Relaxed crystal structures

Ca2CdSb2 (Cmc21), relaxed in r2SCAN+rVV10:
{"group": "Cmc2_1", "cell": {"a": 4.62, "b": 17.445, "c": 7.267}, "sites": [["Ca", "4a", 0, 0.1979, 0], ["Ca", "4a", 0, 0.0226, 0.3146], ["Cd", "4a", 0, 0.4017, 0.1423], ["Sb", "4a", 0, 0.1785, 0.5286], ["Sb", "4a", 0, 0.4327, 0.5348]]}

LiLaCdSb2 (Cmc21), relaxed in r2SCAN+rVV10:
{"group": "Cmc2_1", "cell": {"a": 4.564, "b": 17.615, "c": 6.798}, "sites": [["La", "4a", 0, 0.1858, 0], ["Li", "4a", 0, 0.0247, 0.3362], ["Cd", "4a", 0, 0.4009, 0.1313], ["Sb", "4a", 0, 0.1825, 0.5015], ["Sb", "4a", 0, 0.4409, 0.5401]]}

Tl2CdTe2 (Cmc21), relaxed in r2SCAN+rVV10:
{"group": "Cmc2_1", "cell": {"a": 4.678, "b": 17.63, "c": 8.541}, "sites": [["Tl", "4a", 0, 0.1851, 0], ["Tl", "4a", 0, 0.0607, 0.3118], ["Cd", "4a", 0, 0.4057, 0.161], ["Te", "4a", 0, 0.1834, 0.6146], ["Te", "4a", 0, 0.4551, 0.4841]]}

CdIn2Te2 (Cmc21), relaxed in r2SCAN+rVV10:
{"group": "Cmc2_1", "cell": {"a": 4.607, "b": 15.879, "c": 9.202}, "sites": [["In", "4a", 0, 0.1587, 0], ["In", "4a", 0, 0.1003, 0.324], ["Cd", "4a", 0, 0.3917, 0.1763], ["Te", "4a", 0, 0.2031, 0.6104], ["Te", "4a", 0, 0.4829, 0.4401]]}

BaCdSnAs2 (Cmc21), relaxed in r2SCAN+rVV10:
{"group": "Cmc2_1", "cell": {"a": 4.352, "b": 15.113, "c": 9.232}, "sites": [["Ba", "4a", 0, 0.1741, 0.01], ["Sn", "4a", 0, 0.0959, 0.3895], ["Cd", "4a", 0, 0.4054, 0.2068], ["As", "4a", 0, 0.1901, 0.6476], ["As", "4a", 0, 0.4884, 0.4628]]}

NaCdSb3 (Cmc21), relaxed in r2SCAN+rVV10:
{"group": "Cmc2_1", "cell": {"a": 4.474, "b": 16.09, "c": 8.549}, "sites": [["Na", "4a", 0, 0.1678, 0], ["Sb", "4a", 0, 0.0843, 0.3545], ["Cd", "4a", 0, 0.3725, 0.2294], ["Sb", "4a", 0, 0.2069, 0.5976], ["Sb", "4a", 0, 0.4894, 0.4802]]}

BaSrCdSb2 (Cmc21), relaxed in r2SCAN+rVV10:
{"group": "Cmc2_1", "cell": {"a": 4.838, "b": 18.602, "c": 7.778}, "sites": [["Ba", "4a", 0, 0.2018, 0], ["Sr", "4a", 0, 0.023, 0.3094], ["Cd", "4a", 0, 0.4074, 0.1481], ["Sb", "4a", 0, 0.1669, 0.5499], ["Sb", "4a", 0, 0.4379, 0.5252]]}

NaLaCdAs2 (Cmc21), relaxed in r2SCAN+rVV10:
{"group": "Cmc2_1", "cell": {"a": 4.401, "b": 16.761, "c": 6.611}, "sites": [["La", "4a", 0, 0.1901, 0], ["Na", "4a", 0, 0.0224, 0.3155], ["Cd", "4a", 0, 0.4046, 0.1224], ["As", "4a", 0, 0.1837, 0.5193], ["As", "4a", 0, 0.4345, 0.5267]]}

KLaCdAs2 (Cmc21), relaxed in r2SCAN+rVV10:
{"group": "Cmc2_1", "cell": {"a": 4.362, "b": 16.019, "c": 8.148}, "sites": [["La", "4a", 0, 0.1941, 0], ["K", "4a", 0, 0.0549, 0.3514], ["Cd", "4a", 0, 0.411, 0.201], ["As", "4a", 0, 0.19, 0.6377], ["As", "4a", 0, 0.4355, 0.54]]}
